Relaxed point defects in Sr2Ti3O8 (C2/m)

Each is one defect in a periodic cell, named by the atoms that it adds and removes. Nearby atoms may have rearranged, and its site needn't be the most stable one. Unless it was free, the lattice is the bulk crystal's, which may come from another functional.

Al in place of one Ti atom (AlO40Sr10Ti14, charge -1), loosely relaxed in r2SCAN:
65
Lattice="-7.6231 -3.0688 4.8002 2.3367 -3.0688 9.6205 -5.861 9.2065 -0.0067" pbc="T T T"
O -1.292 1.306 0.516
O -5.449 3.065 1.908
O -5.494 6.13 2.23
Ti -6.718 7.62 2.322
Ti -6.755 4.71 2.392
O -2.122 3.061 2.52
O -7.988 6.148 2.517
O -2.167 0 2.875
Sr -4.081 3.065 3.985
Sr -9.96 6.135 3.991
O -0.419 -1.333 4.249
O -6.32 -1.756 4.277
O -6.282 1.742 4.262
O -6.292 4.415 4.254
Ti -1.717 -0.001 4.784
Ti -7.621 3.07 4.794
Al -13.475 6.139 4.79
O -3.079 -1.336 5.342
O -3.077 1.339 5.349
O -8.952 1.738 5.334
O -8.95 4.41 5.338
O -3.106 4.806 5.358
Sr -5.288 -0.008 5.59
Sr -11.154 3.094 5.581
Sr -5.29 6.15 5.63
O -7.222 -3.073 6.688
O -1.345 -0.004 6.73
O -7.213 3.079 6.725
O -7.248 0.007 7.041
Ti -8.479 -1.475 7.128
O -7.259 6.134 7.061
Ti -2.639 -1.613 7.199
Ti -8.505 1.434 7.205
Ti -2.63 1.635 7.2
Ti -8.504 4.682 7.207
O -3.883 -3.066 7.349
Ti -2.674 4.543 7.273
O -3.894 3.06 7.368
O -3.929 -0.017 7.682
O -9.799 3.074 7.678
O -3.917 6.138 7.716
Sr -5.856 -3.081 8.779
Sr 0.015 -0.023 8.825
Sr -5.859 3.079 8.817
O -8.037 -1.738 9.049
O -2.19 -1.34 9.072
O -2.191 1.33 9.073
O -8.068 1.728 9.06
O -8.065 4.406 9.068
Ti -3.52 -0.002 9.612
Ti -9.422 3.072 9.622
O -4.859 1.327 10.146
O -4.818 4.831 10.127
O -4.849 -1.347 10.156
O -10.728 4.4 10.159
Sr -1.18 -3.069 10.419
Sr -7.061 0.002 10.422
O -8.976 3.08 11.534
O -3.153 -3.076 11.891
O -9.022 0.007 11.886
Ti -4.39 -1.643 12.017
Ti -4.421 -4.549 12.083
O -5.649 -3.059 12.179
O -5.696 0.007 12.499
O -9.846 1.762 13.885

Al in place of one Ti atom (AlO40Sr10Ti14, charge +1), loosely relaxed in r2SCAN:
65
Lattice="-7.6231 -3.0688 4.8002 2.3367 -3.0688 9.6205 -5.861 9.2065 -0.0067" pbc="T T T"
O -1.362 1.344 0.516
O -5.449 3.015 1.92
O -5.441 6.139 2.194
Ti -6.659 4.672 2.34
O -7.906 6.101 2.41
Ti -6.68 7.604 2.355
O -2.131 3.086 2.519
O -2.221 0.052 2.915
Sr -9.713 6.184 3.865
Sr -4.08 3.037 3.969
O -0.457 -1.33 4.231
O -6.279 4.404 4.219
O -6.265 1.711 4.311
O -6.172 -2.292 4.367
O -12.02 5.383 4.358
Ti -1.761 0.06 4.812
Ti -7.572 3.06 4.787
O -3.067 -1.308 5.35
O -8.977 1.774 5.331
O -8.912 4.442 5.315
O -3.091 1.38 5.414
O -3.12 4.792 5.352
Sr -11.122 3.198 5.506
Sr -5.269 -0.099 5.585
Sr -5.335 6.15 5.593
O -7.329 -3.074 6.691
O -7.223 3.078 6.723
O -1.351 0.058 6.754
O -7.271 0 6.989
O -7.252 6.149 7.047
Ti -8.501 1.428 7.136
Ti -2.712 4.611 7.116
Ti -2.626 -1.598 7.209
Ti -8.533 -1.461 7.178
Ti -8.49 4.718 7.153
O -3.871 -3.05 7.34
Ti -2.637 1.67 7.284
O -3.874 3.136 7.442
O -3.941 -0.006 7.697
O -9.813 3.103 7.656
O -3.932 6.134 7.726
Sr -5.876 -3.057 8.723
Sr -0.029 0.007 8.846
Sr -5.864 3.033 8.822
O -8.047 -1.708 9.052
O -2.195 -1.35 9.067
O -2.23 1.345 9.126
O -8.084 1.712 9.061
O -8.062 4.403 9.064
Ti -9.307 3.068 9.51
Ti -3.547 -0.064 9.622
Al 2.065 -3.062 9.664
O -4.877 1.251 10.147
O -10.75 4.425 10.147
O -4.877 4.799 10.113
O -4.836 -1.433 10.206
Sr -1.244 -3.07 10.476
Sr -7.092 -0.017 10.497
O -9.007 3.071 11.486
Ti -4.471 -4.612 11.918
O -3.171 -3.209 12.051
Ti -4.42 -1.692 12.07
O -9.028 0.121 12.059
O -5.646 -3.143 12.265
O -5.671 -0.09 12.514

Al in place of one Ti atom (AlO40Sr10Ti14, atomic moments summing to 0.9 μB), loosely relaxed in r2SCAN:
65
Lattice="-7.6231 -3.0688 4.8002 2.3367 -3.0688 9.6205 -5.861 9.2065 -0.0067" pbc="T T T"
O -1.308 1.321 0.515
O -5.449 3.001 1.918
O -5.474 6.134 2.223
Ti -6.689 7.612 2.341
Ti -6.745 4.698 2.377
O -2.13 3.076 2.51
O -7.961 6.13 2.485
O -2.194 0.022 2.893
Sr -9.865 6.155 3.932
Sr -4.079 3.054 3.979
O -0.435 -1.322 4.244
O -6.273 4.405 4.24
O -6.283 -1.919 4.301
O -6.282 1.724 4.279
Ti -1.752 0.031 4.779
Ti -7.597 3.079 4.792
O -3.071 -1.324 5.346
O -8.954 1.755 5.33
O -8.938 4.423 5.326
O -3.089 1.358 5.379
O -3.104 4.801 5.354
Sr -5.273 -0.03 5.602
Sr -11.142 3.126 5.566
Sr -5.315 6.152 5.601
O -7.261 -3.069 6.701
O -1.356 0.047 6.747
O -7.211 3.102 6.72
O -7.259 0.009 7.019
Ti -8.482 -1.465 7.147
O -7.257 6.14 7.054
Ti -2.647 -1.613 7.206
Ti -8.528 1.434 7.173
Ti -2.595 1.633 7.236
Ti -2.717 4.563 7.178
Ti -8.488 4.693 7.18
O -3.881 -3.063 7.345
O -3.879 3.1 7.404
O -3.939 -0.031 7.696
O -9.789 3.068 7.667
O -3.928 6.138 7.7
Sr -5.864 -3.069 8.762
Sr -0.005 -0.018 8.843
Sr -5.854 3.064 8.818
O -8.048 -1.72 9.048
O -2.192 -1.348 9.071
O -2.213 1.336 9.1
O -8.065 1.722 9.062
O -8.061 4.406 9.069
Al 2.237 -3.067 9.639
Ti -3.536 -0.04 9.615
Ti -9.331 3.065 9.591
O -10.73 4.407 10.15
O -4.83 4.814 10.126
O -4.857 -1.379 10.178
O -4.856 1.3 10.151
Sr -1.186 -3.069 10.439
Sr -7.067 -0.013 10.45
O -8.973 3.072 11.503
O -3.161 -3.129 11.942
Ti -4.479 -4.566 11.979
Ti -4.364 -1.653 12.036
O -9.022 0.048 11.954
O -5.647 -3.102 12.219
O -5.678 0.002 12.503
O -9.803 1.936 13.912

Al in place of one Ti atom (AlO40Sr10Ti14, charge +3), loosely relaxed in r2SCAN:
65
Lattice="-7.6231 -3.0688 4.8002 2.3367 -3.0688 9.6205 -5.861 9.2065 -0.0067" pbc="T T T"
O -1.385 1.274 0.437
O -5.44 3.031 1.933
Al -1.074 1.425 2.17
O -5.464 6.181 2.337
O -1.94 2.998 2.438
Ti -6.655 7.603 2.426
Ti -6.782 4.733 2.453
O -7.953 6.182 2.653
O -2.14 0.198 2.946
Sr -3.987 3.045 3.922
Sr -10.014 6.047 3.94
O -6.337 -1.75 4.291
O -0.423 -1.113 4.296
O -6.277 1.725 4.299
O -6.245 4.398 4.294
Ti -7.548 3.112 4.796
Ti -2.055 -0.202 4.852
O -9.008 1.753 5.243
O -3.247 -1.432 5.344
O -3.12 1.289 5.34
O -3.08 4.813 5.299
O -8.929 4.409 5.375
Sr -11.231 3.092 5.553
Sr -5.342 6.214 5.573
Sr -5.387 -0.027 5.703
O -7.329 -3.069 6.713
O -1.426 -0.042 6.694
O -7.286 2.988 6.734
Ti -8.776 1.59 7.043
O -7.234 6.122 7.104
Ti -2.656 1.608 7.218
Ti -2.685 4.483 7.163
Ti -8.421 4.714 7.174
O -3.91 3.043 7.296
O -3.857 -3.128 7.413
Ti -2.691 -1.634 7.352
O -3.949 6.135 7.646
O -3.953 -0.091 7.718
O -9.88 2.904 7.702
O -7.029 0.544 7.812
O -7.179 -0.918 7.893
Sr -5.817 -3.002 8.699
Sr -0.044 -0.041 8.802
Sr -5.817 3.02 8.778
O -7.767 1.286 8.858
O -8.069 4.218 9.04
O -2.217 -1.378 9.114
O -2.249 1.319 9.057
Ti -3.625 6.06 9.557
Ti -3.575 0.01 9.677
Ti -9.587 3.246 9.698
O -10.791 4.494 10.148
O -4.848 -1.367 10.203
O -4.878 1.323 10.221
O -4.872 4.738 10.188
Sr -1.227 -3.186 10.421
Sr -6.991 -0.213 10.606
O -9.005 3.063 11.477
O -9.043 -0.038 11.833
O -3.145 -3.101 11.92
Ti -4.467 -4.468 12.145
Ti -4.3 -1.629 12.057
O -5.642 -3.031 12.232
O -5.658 0.078 12.537
O -9.873 1.708 13.81

Al in place of one Ti atom (AlO40Sr10Ti14, charge +2, atomic moments summing to 0.9 μB), loosely relaxed in r2SCAN:
65
Lattice="-7.6231 -3.0688 4.8002 2.3367 -3.0688 9.6205 -5.861 9.2065 -0.0067" pbc="T T T"
O -1.372 1.302 0.459
O -5.457 3.043 1.921
Al -1.057 1.411 2.182
O -5.471 6.159 2.34
Ti -6.659 7.586 2.403
Ti -6.791 4.705 2.49
O -1.899 2.972 2.577
O -7.962 6.168 2.664
O -2.125 0.188 2.942
Sr -4.021 3.048 3.931
Sr -10.024 6.023 3.969
O -6.34 -1.764 4.264
O -0.404 -1.122 4.29
O -6.297 1.713 4.266
O -6.286 4.371 4.294
Ti -2.016 -0.199 4.843
Ti -7.623 3.033 4.832
O -3.229 -1.414 5.301
O -3.081 1.306 5.323
O -3.121 4.794 5.348
O -8.941 1.675 5.354
O -8.973 4.353 5.354
Sr -5.305 6.185 5.545
Sr -5.343 -0.024 5.627
Sr -11.204 3.047 5.579
O -7.315 -3.089 6.711
O -1.413 -0.05 6.69
O -7.272 3.037 6.752
O -7.246 6.143 7.029
Ti -8.706 1.564 7.242
Ti -2.642 1.605 7.212
Ti -2.719 4.468 7.18
Ti -8.429 4.74 7.164
O -3.875 -3.089 7.342
Ti -2.687 -1.61 7.337
O -3.918 3.01 7.333
O -6.919 0.386 7.632
O -3.933 -0.073 7.69
O -9.901 2.918 7.702
O -3.974 6.092 7.66
O -7.134 -0.963 7.895
Sr -5.772 -3.069 8.74
Sr -0.009 -0.019 8.785
Sr -5.876 3.031 8.791
O -8.116 4.389 9.025
O -2.216 -1.377 9.098
O -2.221 1.306 9.053
O -8.067 1.729 9.125
Ti -3.595 6.079 9.544
Ti -3.587 0.038 9.67
Ti -9.417 3.097 9.68
O -4.884 -1.329 10.17
O -4.863 1.351 10.203
O -10.72 4.41 10.151
O -4.893 4.752 10.198
Sr -1.222 -3.134 10.444
Sr -7.036 -0.004 10.458
O -9.002 3.057 11.53
O -9.041 -0.038 11.829
O -3.165 -3.086 11.898
Ti -4.388 -1.627 12.031
Ti -4.425 -4.494 12.053
O -5.658 -3.065 12.162
O -5.694 0.03 12.515
O -9.884 1.685 13.846

P in place of one O atom (O39PSr10Ti15, charge -1), loosely relaxed in r2SCAN:
65
Lattice="-7.6231 -3.0688 4.8002 2.3367 -3.0688 9.6205 -5.861 9.2065 -0.0067" pbc="T T T"
O -1.338 1.339 0.514
O -5.398 3.04 1.905
O -5.487 6.154 2.272
Ti -6.742 4.696 2.421
Ti -6.712 7.598 2.437
O -2.119 3.07 2.517
O -7.976 6.107 2.568
O -2.219 0.05 2.876
Sr -4.061 3.065 3.961
Sr -9.939 6.131 4.021
O -6.338 -1.71 4.242
O -6.226 1.662 4.211
O -6.22 4.354 4.248
O -0.517 -1.359 4.298
Ti -1.865 0.086 4.776
Ti -7.559 2.999 4.813
O -8.833 4.331 5.241
O -3.074 -1.251 5.276
O -8.9 1.692 5.327
O -3.131 1.39 5.373
O -3.056 4.768 5.35
Sr -11.111 3.138 5.639
Sr -5.295 6.068 5.61
Sr -5.282 -0.043 5.673
O -1.327 0.109 6.7
O -7.136 2.978 6.7
O -7.329 -3.082 6.779
O -7.295 6.149 7.043
P -4.394 -3.075 7.114
O -7.238 -0.039 7.065
Ti -2.616 -1.57 7.188
Ti -8.482 -1.459 7.199
Ti -8.488 1.418 7.206
Ti -2.606 1.639 7.247
Ti -2.616 4.517 7.215
Ti -8.47 4.658 7.161
O -3.857 3.1 7.392
O -3.878 0.142 7.706
O -9.742 2.945 7.671
O -3.954 6.115 7.691
Sr 0.043 0.018 8.781
Sr -5.833 3.042 8.796
O -2.155 -1.297 9.044
O -8.037 4.376 9.044
O -8.114 -1.657 9.076
O -2.13 1.378 9.105
O -8.013 1.715 9.076
Sr -6.11 -3.057 9.274
Ti -3.476 0.03 9.623
Ti -9.37 3.056 9.583
Ti -3.569 6.119 9.605
O -4.814 -1.276 10.136
O -10.725 4.323 10.144
O -4.811 1.361 10.178
O -4.88 4.792 10.159
Sr -1.188 -3.061 10.382
Sr -7.031 0.039 10.443
O -8.968 3.085 11.543
O -3.146 -3.107 11.809
O -8.972 0.045 11.895
Ti -4.364 -4.54 12.011
O -5.651 -3.065 12.045
Ti -4.362 -1.613 11.99
O -5.628 -0.041 12.477
O -9.829 1.756 13.887

P in place of one O atom (O39PSr10Ti15, charge +1), loosely relaxed in r2SCAN:
65
Lattice="-7.6231 -3.0688 4.8002 2.3367 -3.0688 9.6205 -5.861 9.2065 -0.0067" pbc="T T T"
O -1.326 1.355 0.501
O -5.45 3.018 1.926
O -5.496 6.117 2.293
Ti -6.757 4.689 2.411
Ti -6.718 7.582 2.39
O -2.129 3.092 2.466
O -7.982 6.118 2.503
O -2.207 -0.006 2.876
Sr -9.966 6.273 3.817
Sr -4.042 3.034 3.954
O -6.325 -1.71 4.212
O -0.449 -1.34 4.257
O -6.215 1.629 4.261
O -6.308 4.365 4.283
Ti -1.81 0.016 4.738
Ti -7.42 2.875 4.735
O -2.988 -1.328 5.292
O -8.951 1.891 5.331
O -3.127 4.751 5.346
O -3.106 1.335 5.367
Sr -5.32 6.088 5.61
Sr -5.233 -0.117 5.674
Sr -11.158 3.151 5.672
O -9.295 4.901 5.694
O -1.303 0.039 6.726
O -7.183 3.135 6.692
O -7.297 -3.035 6.751
P -10.106 5.917 6.819
O -7.248 0.014 7.006
Ti -2.451 -1.488 7.22
Ti -8.441 -1.42 7.18
Ti -8.546 1.456 7.215
Ti -2.645 1.655 7.202
O -7.184 6.168 7.206
Ti -2.63 4.514 7.259
O -3.889 3.053 7.385
Ti -8.241 4.619 7.405
O -3.857 0.01 7.701
O -9.746 2.947 7.716
O -3.952 6.147 7.678
Sr 0.059 0.096 8.84
Sr -5.812 3.012 8.852
Sr -6.018 -3.091 9.002
O -8.085 -1.677 9.038
O -2.146 -1.295 9.09
O -2.176 1.38 9.106
O -8.031 1.691 9.059
O -8.019 4.347 9.198
Ti 2.31 -3.035 9.615
Ti -3.45 0.062 9.61
Ti -9.456 2.957 9.618
O -4.823 -1.341 10.116
O -10.745 4.335 10.129
O -4.832 4.794 10.149
O -4.836 1.304 10.186
Sr -1.145 -3.039 10.401
Sr -7.054 -0.005 10.449
O -9.034 2.994 11.522
O -3.168 -3.115 11.786
Ti -4.343 -1.674 11.881
O -9.013 0.009 11.873
Ti -4.482 -4.545 11.987
O -5.673 -3.064 12.078
O -5.666 -0.02 12.532
O -9.825 1.756 13.866

P in place of one O atom (O39PSr10Ti15, charge +3), loosely relaxed in r2SCAN:
65
Lattice="-7.6231 -3.0688 4.8002 2.3367 -3.0688 9.6205 -5.861 9.2065 -0.0067" pbc="T T T"
O -1.307 1.359 0.492
O -5.491 3.068 1.964
O -5.473 6.148 2.333
Ti -6.706 4.685 2.441
Ti -6.723 7.57 2.377
O -2.165 3.094 2.465
O -7.963 6.142 2.465
O -2.188 0.046 2.902
Sr -9.997 6.141 3.611
Sr -4.061 2.964 3.998
O -6.304 -1.744 4.178
O -0.501 -1.327 4.288
O -6.274 1.645 4.253
O -6.323 4.387 4.297
Ti -1.628 0.137 4.725
Ti -7.468 2.915 4.717
O -3.196 4.773 5.288
O -3.132 1.149 5.374
O -8.969 1.937 5.371
Sr -11.198 3.116 5.644
Sr -5.363 6.123 5.623
O -3.335 -1.762 5.655
Sr -5.31 -0.102 5.671
O -9.284 4.884 5.675
P -4.092 -3.013 6.41
O -7.279 -3.029 6.735
O -1.292 -0.076 6.723
O -7.171 3.188 6.714
O -7.299 0.027 7.01
Ti -8.51 -1.441 7.072
Ti -8.559 1.425 7.229
Ti -2.685 1.659 7.205
Ti -2.721 4.515 7.154
O -3.953 3.013 7.3
O -7.174 6.137 7.298
Ti -2.334 -1.471 7.425
Ti -8.237 4.566 7.395
O -3.859 -0.111 7.747
O -9.755 3.157 7.676
O -3.961 6.108 7.67
Sr -5.91 -3.058 8.841
Sr 0.083 0.146 8.878
Sr -5.817 3.044 8.863
O -8.118 1.708 9.035
O -8.041 -1.678 9.077
O -2.223 1.396 9.055
O -2.075 -1.243 9.226
O -8.053 4.353 9.2
Ti -3.519 0.087 9.64
Ti -9.531 3.016 9.571
O -4.84 -1.332 10.131
O -10.798 4.381 10.108
O -4.838 1.331 10.185
O -4.812 4.8 10.157
Sr -1.138 -3.074 10.413
Sr -7.047 0.043 10.447
O -9.109 2.984 11.454
O -3.189 -3.118 11.776
O -9.085 -0.017 11.773
Ti -4.356 -1.686 11.898
Ti -4.513 -4.535 11.978
O -5.677 -3.055 12.114
O -5.722 0.052 12.553
O -9.83 1.71 13.803
Ti -11.087 3.033 14.382

P in place of one O atom (O39PSr10Ti15, atomic moments summing to 0.5 μB), loosely relaxed in r2SCAN:
65
Lattice="-7.6231 -3.0688 4.8002 2.3367 -3.0688 9.6205 -5.861 9.2065 -0.0067" pbc="T T T"
O -1.337 1.346 0.531
O -5.421 3.041 1.912
O -5.478 6.149 2.268
Ti -6.728 4.693 2.417
Ti -6.7 7.588 2.412
O -2.129 3.075 2.529
O -7.969 6.103 2.522
O -2.25 0.021 2.884
Sr -9.935 6.134 3.915
Sr -4.078 3.027 3.976
O -6.341 -1.708 4.225
O -6.267 1.666 4.221
O -6.233 4.357 4.239
O -0.528 -1.368 4.287
Ti -1.893 0.032 4.746
Ti -7.595 3.019 4.773
O -3.092 -1.334 5.326
O -8.91 1.723 5.346
O -8.846 4.386 5.259
O -3.077 4.772 5.335
O -3.14 1.339 5.382
Sr -11.108 3.151 5.631
Sr -5.289 6.085 5.592
Sr -5.288 -0.059 5.684
O -1.337 0.045 6.719
O -7.151 3.05 6.706
O -7.333 -3.081 6.792
P -4.361 -3.047 7.066
O -7.251 -0.04 7.093
O -7.239 6.145 7.08
Ti -8.488 -1.46 7.203
Ti -2.475 -1.514 7.229
Ti -8.514 1.415 7.22
Ti -2.623 4.514 7.215
Ti -8.35 4.606 7.181
Ti -2.629 1.641 7.25
O -3.868 3.093 7.385
O -3.869 0.13 7.717
O -9.741 2.967 7.665
O -3.962 6.12 7.688
Sr 0.061 0.037 8.807
Sr -5.829 3.044 8.816
O -8.065 4.407 9.038
O -8.151 -1.693 9.093
O -2.154 -1.313 9.062
O -2.133 1.374 9.101
O -8.022 1.736 9.07
Sr -6.124 -3.061 9.196
Ti -3.504 0.049 9.628
Ti -9.417 3.042 9.578
Ti -3.569 6.133 9.583
O -4.823 -1.292 10.124
O -10.737 4.347 10.116
O -4.817 1.348 10.165
O -4.866 4.8 10.15
Sr -1.181 -3.065 10.392
Sr -7.051 0.034 10.424
O -8.994 3.089 11.516
O -3.158 -3.099 11.806
O -8.99 0.041 11.877
Ti -4.386 -4.522 11.997
O -5.664 -3.061 12.045
Ti -4.37 -1.621 11.985
O -5.658 -0.025 12.476
O -9.825 1.766 13.871

P in place of one O atom (O39PSr10Ti15, charge +2, atomic moments summing to 0.6 μB), loosely relaxed in r2SCAN:
65
Lattice="-7.6231 -3.0688 4.8002 2.3367 -3.0688 9.6205 -5.861 9.2065 -0.0067" pbc="T T T"
O -1.311 1.352 0.531
O -5.443 3.016 1.931
O -5.484 6.108 2.296
Ti -6.742 4.673 2.412
Ti -6.699 7.569 2.379
O -2.126 3.103 2.473
O -7.961 6.103 2.479
O -2.234 -0.049 2.892
Sr -9.952 6.298 3.742
Sr -4.042 2.992 3.966
O -6.334 -1.702 4.202
O -0.461 -1.354 4.264
O -6.218 1.618 4.264
O -6.312 4.359 4.284
Ti -1.813 -0.015 4.714
Ti -7.417 2.87 4.721
O -3.144 4.757 5.329
O -3 -1.399 5.389
O -3.097 1.292 5.383
O -8.945 1.91 5.353
Sr -11.177 3.122 5.637
Sr -5.344 6.089 5.628
Sr -5.23 -0.119 5.684
O -9.354 4.924 5.7
O -1.254 -0.003 6.748
O -7.184 3.195 6.703
P -10.13 6.008 6.683
O -7.281 -3.046 6.768
O -7.252 0.018 7.036
Ti -8.439 -1.42 7.181
Ti -8.551 1.458 7.228
Ti -2.653 1.679 7.205
Ti -2.639 4.533 7.243
O -7.217 6.15 7.222
Ti -2.369 -1.413 7.272
O -3.896 3.054 7.376
Ti -8.263 4.607 7.403
O -3.825 -0.04 7.708
O -9.744 3.033 7.693
O -3.958 6.137 7.687
Sr 0.092 0.105 8.871
Sr -5.81 3.012 8.867
Sr -6.012 -3.092 8.998
O -8.113 -1.71 9.056
O -2.093 -1.272 9.131
O -2.182 1.386 9.086
O -8.061 1.704 9.053
O -8.033 4.357 9.188
Ti -3.444 0.062 9.63
Ti -9.491 2.976 9.608
O -4.808 -1.345 10.109
O -10.77 4.339 10.117
O -4.826 1.297 10.18
O -4.815 4.792 10.151
Sr -1.14 -3.043 10.403
Sr -7.058 -0.007 10.44
O -9.054 3.009 11.499
O -3.171 -3.129 11.778
Ti -4.338 -1.679 11.877
O -9.027 0.017 11.853
Ti -4.49 -4.535 11.981
O -5.673 -3.057 12.071
O -5.666 -0.036 12.533
O -9.808 1.766 13.85
Ti -5.294 -6.109 14.409

Ge in place of one O atom (GeO39Sr10Ti15, charge -2), loosely relaxed in r2SCAN:
65
Lattice="-7.6231 -3.0688 4.8002 2.3367 -3.0688 9.6205 -5.861 9.2065 -0.0067" pbc="T T T"
O -1.353 1.341 0.498
O -5.429 2.988 1.93
O -5.506 6.03 2.341
Ti -6.856 4.732 2.415
Ti -6.622 7.639 2.428
O -2.203 3.114 2.525
O -8.056 6.088 2.559
O -2.107 -0.013 2.863
Sr -4.13 2.999 3.998
Sr -10.036 6.136 3.99
O -6.336 -1.678 4.076
O -0.498 -1.36 4.349
O -6.355 1.672 4.267
O -6.312 4.342 4.262
Ti -1.816 -0.015 4.812
Ti -7.65 3.097 4.856
O -3.06 4.764 5.211
O -3.199 1.253 5.334
O -9.012 1.781 5.335
O -3.123 -1.386 5.415
O -8.961 4.461 5.373
Sr -5.292 6.064 5.52
Sr -5.361 -0.1 5.677
Sr -11.224 3.186 5.676
Ge -6.489 -3.077 6.648
O -1.353 0.057 6.716
O -7.173 3.141 6.688
O -7.211 6.172 7.047
O -7.294 0.104 7.056
Ti -2.664 4.485 7.133
Ti -8.394 -1.489 7.223
Ti -8.631 1.415 7.193
Ti -2.664 1.601 7.181
Ti -2.635 -1.641 7.267
O -3.928 3.05 7.267
Ti -8.48 4.709 7.26
O -3.928 6.086 7.522
O -3.78 -3.05 7.649
O -3.903 0.012 7.719
O -9.738 3.12 7.655
Sr 0.029 0.063 8.774
Sr -5.856 3.035 8.757
O -8.04 1.733 9.033
O -8.139 -1.692 9.136
O -2.108 -1.258 9.109
O -2.191 1.415 9.068
O -7.972 4.387 9.08
Sr -5.978 -3.042 9.361
Ti -3.72 6.128 9.468
Ti -3.465 0.047 9.641
Ti -9.366 3.035 9.59
O -10.703 4.317 10.072
O -4.877 4.783 10.132
O -4.85 -1.208 10.155
O -4.816 1.385 10.16
Sr -1.174 -3.048 10.439
Sr -7.052 0.07 10.399
O -8.947 3.063 11.471
O -9.051 -0.059 11.724
O -3.174 -3.031 11.77
Ti -4.377 -4.494 11.937
O -5.687 -3.058 12.002
Ti -4.4 -1.55 12.026
O -5.722 -0.022 12.488
O -9.807 1.664 13.675

Ge in place of one O atom (GeO39Sr10Ti15), loosely relaxed in r2SCAN:
65
Lattice="-7.6231 -3.0688 4.8002 2.3367 -3.0688 9.6205 -5.861 9.2065 -0.0067" pbc="T T T"
O -1.335 1.341 0.562
O -5.445 3.088 1.946
O -5.45 6.156 2.287
Ti -6.674 4.688 2.439
Ti -6.711 7.576 2.402
O -7.951 6.108 2.502
O -2.142 3.066 2.553
O -2.259 -0.033 2.923
Sr -9.934 6.09 3.797
Sr -4.087 2.997 4.01
O -6.353 -1.692 4.213
O -6.277 1.659 4.21
O -0.526 -1.382 4.315
O -6.225 4.353 4.253
Ti -1.834 -0.004 4.795
Ti -7.621 3.026 4.773
O -8.813 4.414 5.235
O -3.105 4.781 5.314
O -3.161 1.243 5.379
O -8.931 1.735 5.366
O -3.187 -1.566 5.533
Sr -11.095 3.171 5.625
Sr -5.296 6.087 5.6
Sr -5.316 -0.04 5.703
Ge -4.317 -2.785 6.745
O -1.304 0.067 6.728
O -7.155 2.999 6.716
O -7.333 -3.093 6.802
O -7.27 -0.059 7.134
Ti -8.531 -1.467 7.201
Ti -8.506 1.421 7.237
Ti -2.653 4.508 7.18
Ti -8.311 4.602 7.199
O -7.156 6.108 7.2
Ti -2.632 1.628 7.252
O -3.888 3.091 7.341
Ti -2.327 -1.516 7.379
O -9.743 3.028 7.658
O -3.967 6.138 7.692
O -3.875 0.194 7.758
Sr 0.084 0.054 8.838
Sr -5.822 3.052 8.82
Sr -6.047 -3.048 9.049
O -8.168 -1.751 9.129
O -2.123 1.405 9.099
O -8.047 1.735 9.079
O -8.076 4.399 9.071
O -2.106 -1.264 9.195
Ti -3.523 0.088 9.638
Ti -9.439 3.064 9.567
Ti -3.523 6.129 9.581
O -4.823 -1.283 10.12
O -10.771 4.367 10.096
O -4.827 1.361 10.179
O -4.846 4.797 10.153
Sr -1.169 -3.095 10.411
Sr -7.042 0.017 10.417
O -9.033 3.1 11.492
O -3.172 -3.098 11.79
O -9.004 0.062 11.844
Ti -4.42 -4.512 11.985
O -5.678 -3.051 12.049
Ti -4.377 -1.623 11.987
O -5.675 -0.019 12.485
O -9.83 1.76 13.845

Ge in place of one O atom (GeO39Sr10Ti15, charge +2), loosely relaxed in r2SCAN:
65
Lattice="-7.6231 -3.0688 4.8002 2.3367 -3.0688 9.6205 -5.861 9.2065 -0.0067" pbc="T T T"
O -1.314 1.354 0.528
O -5.494 3.064 1.963
O -5.468 6.137 2.302
Ti -6.707 4.673 2.411
O -7.959 6.131 2.409
Ti -6.715 7.564 2.37
O -2.167 3.086 2.501
O -2.235 -0.012 2.899
Sr -9.939 6.16 3.641
Sr -4.087 2.99 4.007
O -6.322 -1.709 4.185
O -0.522 -1.37 4.281
O -6.32 1.678 4.254
O -6.322 4.394 4.277
Ti -1.757 0.031 4.748
Ti -7.53 2.967 4.723
O -3.172 4.782 5.301
O -3.156 1.202 5.38
O -8.963 1.881 5.376
O -3.196 -1.606 5.57
Sr -11.159 3.141 5.623
O -9.133 4.761 5.593
Sr -5.347 6.11 5.62
Sr -5.312 -0.07 5.67
Ge -4.216 -3.001 6.449
O -1.274 -0.016 6.722
O -7.138 3.134 6.711
O -7.301 -3.05 6.769
Ti -8.527 -1.462 7.138
O -7.294 -0.014 7.068
Ti -8.554 1.415 7.242
Ti -2.675 1.664 7.213
Ti -2.692 4.527 7.161
O -3.931 3.037 7.329
Ti -8.21 4.567 7.33
O -7.144 6.139 7.299
Ti -2.312 -1.47 7.373
O -3.853 -0.064 7.735
O -9.744 3.109 7.672
O -3.96 6.144 7.677
Sr -5.995 -3.066 8.939
Sr 0.083 0.11 8.875
Sr -5.82 3.035 8.876
O -8.136 -1.738 9.1
O -2.206 1.4 9.066
O -8.1 1.707 9.051
O -2.087 -1.247 9.208
O -8.053 4.354 9.175
Ti -3.506 0.066 9.617
Ti -9.496 3.049 9.565
O -4.841 -1.33 10.131
O -10.791 4.376 10.104
O -4.809 4.809 10.138
O -4.839 1.312 10.166
Sr -1.149 -3.075 10.395
Sr -7.063 0.008 10.42
O -9.092 3.02 11.472
O -3.182 -3.097 11.793
O -9.068 0.006 11.792
Ti -4.358 -1.676 11.914
Ti -4.497 -4.535 11.987
O -5.683 -3.054 12.092
O -5.744 0.067 12.536
O -9.832 1.736 13.807
Ti -11.101 3.053 14.391
